Relaxed structures: GaN/In0.125Al0.875N on In0.125Ga0.875N(0001)

Each layer is strained to the substrate's lattice, and an alloy is one quasirandom cell.

Bulk In0.125Al0.875N, strained in its (0001) plane (In0.125Al0.875N), relaxed in r2SCAN+rVV10:
{"group": "Cm", "cell": {"a": 11.179, "b": 6.454, "c": 9.999, "beta": 90.0}, "sites": [["Al", "2a", 0.1643, 0, 0.6269], ["Al", "2a", 0.1655, 0.5, 0.1213], ["Al", "2a", 0.167, 0.5, 0.6216], ["Al", "2a", 0.3323, 0.5, 0.8724], ["Al", "2a", 0.3352, 0.5, 0.37], ["Al", "2a", 0.3354, 0, 0.867], ["Al", "4b", 0.082, 0.2505, 0.3768], ["Al", "4b", 0.0826, 0.2545, 0.8684], ["Al", "4b", 0.4163, 0.2534, 0.6278], ["Al", "4b", 0.4186, 0.2511, 0.1166], ["In", "2a", 0.1652, 0, 0.1172], ["In", "2a", 0.3369, 0, 0.3751], ["N", "2a", 0.1538, 0, 0.3305], ["N", "2a", 0.1651, 0, 0.819], ["N", "2a", 0.1664, 0.5, 0.3163], ["N", "2a", 0.1679, 0.5, 0.8113], ["N", "2a", 0.3322, 0.5, 0.0634], ["N", "2a", 0.3332, 0, 0.5891], ["N", "2a", 0.3335, 0.5, 0.5635], ["N", "2a", 0.3469, 0, 0.0586], ["N", "4b", 0.0776, 0.2722, 0.0563], ["N", "4b", 0.0816, 0.2516, 0.5689], ["N", "4b", 0.4165, 0.254, 0.8164], ["N", "4b", 0.4244, 0.2701, 0.3073]]}

A superlattice of the two layers (20 Al, 24 Ga, 4 In and 48 N atoms), relaxed in r2SCAN:
96
Lattice="6.454 0 0 -3.227 5.5893 0 0 0 30.44" pbc="T T T"
N 1.627 0.914 0.643
N 4.827 0.914 0.643
N 3.227 3.726 0.605
N 0 3.724 0.86
Ga 0 1.828 1.29
Ga 3.227 1.864 1.264
Ga -1.637 4.659 1.316
Ga 1.637 4.659 1.316
N 3.227 1.862 3.235
N 0 1.842 3.253
N -1.629 4.657 3.269
N 1.629 4.657 3.269
Ga 0 3.717 3.833
Ga 1.616 0.929 3.861
Ga 4.838 0.929 3.861
Ga 3.227 3.717 3.875
N 1.616 0.93 5.819
N 4.838 0.93 5.819
N 0 3.722 5.803
N 3.227 3.719 5.829
Ga 0 1.862 6.415
Ga 3.227 1.858 6.429
Ga -1.609 4.654 6.416
Ga 1.609 4.654 6.416
N 0 1.863 8.375
N 3.227 1.86 8.386
N -1.61 4.658 8.377
N 1.61 4.658 8.377
Ga 1.61 0.931 8.982
Ga 4.844 0.931 8.982
Ga 0 3.724 8.983
Ga 3.227 3.728 8.972
N 1.608 0.933 10.943
N 4.846 0.933 10.943
N 0 3.725 10.943
N 3.227 3.731 10.925
Ga 3.227 1.871 11.523
Ga -1.617 4.656 11.536
Ga 1.617 4.656 11.536
Ga 0 1.867 11.563
N 0 1.871 13.541
N 3.227 1.878 13.471
N -1.621 4.655 13.492
N 1.62 4.655 13.492
Ga 1.641 0.926 14.088
Ga 4.812 0.926 14.088
Ga 3.227 3.723 14.119
Ga 0 3.758 14.115
N 1.756 0.867 16.029
N 4.698 0.867 16.029
N 3.227 3.722 16.099
N 0 3.886 16.079
In 0 1.846 16.636
Al -1.625 4.684 16.641
Al 1.625 4.684 16.641
Al 3.227 1.855 16.672
N -1.746 4.749 18.531
N 1.745 4.749 18.531
N 3.227 1.864 18.61
N 0 1.723 18.757
Al 1.616 0.921 19.226
Al 4.838 0.921 19.226
Al 3.227 3.749 19.161
In 0 3.77 19.208
N 1.624 0.915 21.131
N 4.829 0.915 21.131
N 3.227 3.729 21.079
N 0 3.727 21.332
Al 0 1.838 21.717
Al 3.227 1.868 21.666
Al -1.635 4.656 21.724
Al 1.635 4.656 21.724
N 3.227 1.879 23.548
N 0 1.848 23.622
N -1.639 4.657 23.596
N 1.639 4.657 23.596
Al 1.642 0.924 24.122
Al 4.812 0.924 24.122
Al 0 3.751 24.11
Al 3.227 3.718 24.161
N 1.757 0.868 25.987
N 4.697 0.868 25.987
N 0 3.879 26.009
N 3.227 3.714 26.057
In 0 1.848 26.602
Al 3.227 1.851 26.638
Al -1.62 4.68 26.596
Al 1.62 4.68 26.596
N -1.742 4.742 28.489
N 1.742 4.742 28.489
N 3.227 1.862 28.57
N 0 1.72 28.717
Al 3.227 3.745 29.115
Al 1.618 0.917 29.179
Al 4.836 0.917 29.179
In 0 3.766 29.181

A superlattice of the two layers (21 Al, 24 Ga, 3 In and 48 N atoms), relaxed in r2SCAN:
96
Lattice="6.454 0 0 -3.227 5.5893 0 0 0 30.44" pbc="T T T"
N 3.227 1.86 0.639
N 0 1.839 0.653
N -1.629 4.654 0.674
N 1.629 4.654 0.674
Ga 1.615 0.927 1.28
Ga 4.839 0.927 1.28
Ga 0 3.714 1.252
Ga 3.227 3.714 1.293
N 1.616 0.926 3.243
N 4.838 0.926 3.243
N 0 3.718 3.227
N 3.227 3.715 3.251
Ga 0 1.858 3.845
Ga -1.61 4.65 3.844
Ga 1.61 4.65 3.844
Ga 3.227 1.855 3.856
N 0 1.858 5.81
N 3.227 1.857 5.818
N -1.612 4.652 5.81
N 1.612 4.652 5.81
Ga 1.612 0.925 6.419
Ga 4.842 0.925 6.419
Ga 0 3.721 6.419
Ga 3.227 3.723 6.418
N 1.611 0.927 8.384
N 4.843 0.927 8.384
N 0 3.723 8.383
N 3.227 3.725 8.383
Ga 0 1.862 8.991
Ga 3.227 1.86 8.98
Ga -1.612 4.653 8.991
Ga 1.612 4.653 8.991
N 3.227 1.862 10.939
N 0 1.865 10.957
N -1.611 4.655 10.958
N 1.611 4.655 10.958
Ga 1.619 0.933 11.552
Ga 4.835 0.934 11.552
Ga 0 3.725 11.577
Ga 3.227 3.719 11.554
N 1.624 0.938 13.51
N 4.83 0.938 13.51
N 3.227 3.715 13.512
N 0 3.726 13.56
Ga 0 1.836 14.121
Ga -1.636 4.673 14.122
Ga 1.636 4.673 14.122
Ga 3.227 1.863 14.157
N 0 1.71 16.072
N -1.746 4.738 16.073
N 1.746 4.738 16.073
N 3.227 1.865 16.151
Al 1.599 0.927 16.694
Al 4.855 0.927 16.694
In 0 3.727 16.676
Al 3.227 3.744 16.686
N 1.606 0.935 18.61
N 4.848 0.935 18.61
N 3.227 3.736 18.593
N 0 3.729 18.813
Al 0 1.853 19.236
Al 3.227 1.874 19.152
Al -1.633 4.668 19.211
Al 1.633 4.668 19.211
N 3.227 1.88 21.043
N 0 1.858 21.136
N -1.636 4.668 21.092
N 1.636 4.668 21.092
Al 1.644 0.931 21.632
Al 4.81 0.931 21.632
Al 0 3.763 21.62
Al 3.227 3.725 21.658
N 1.757 0.874 23.501
N 4.697 0.874 23.501
N 0 3.886 23.524
N 3.227 3.719 23.562
In 0 1.853 24.119
Al -1.623 4.685 24.112
Al 1.623 4.685 24.112
Al 3.227 1.857 24.158
N -1.746 4.746 26.009
N 1.746 4.746 26.009
N 3.227 1.865 26.098
N 0 1.721 26.243
Al 1.618 0.918 26.712
Al 4.836 0.918 26.712
Al 3.227 3.749 26.655
In 0 3.771 26.693
N 1.628 0.91 28.622
N 4.826 0.91 28.622
N 3.227 3.725 28.588
N 0 3.725 28.817
Al 0 1.834 29.195
Al 3.227 1.857 29.174
Al -1.628 4.655 29.228
Al 1.628 4.655 29.228
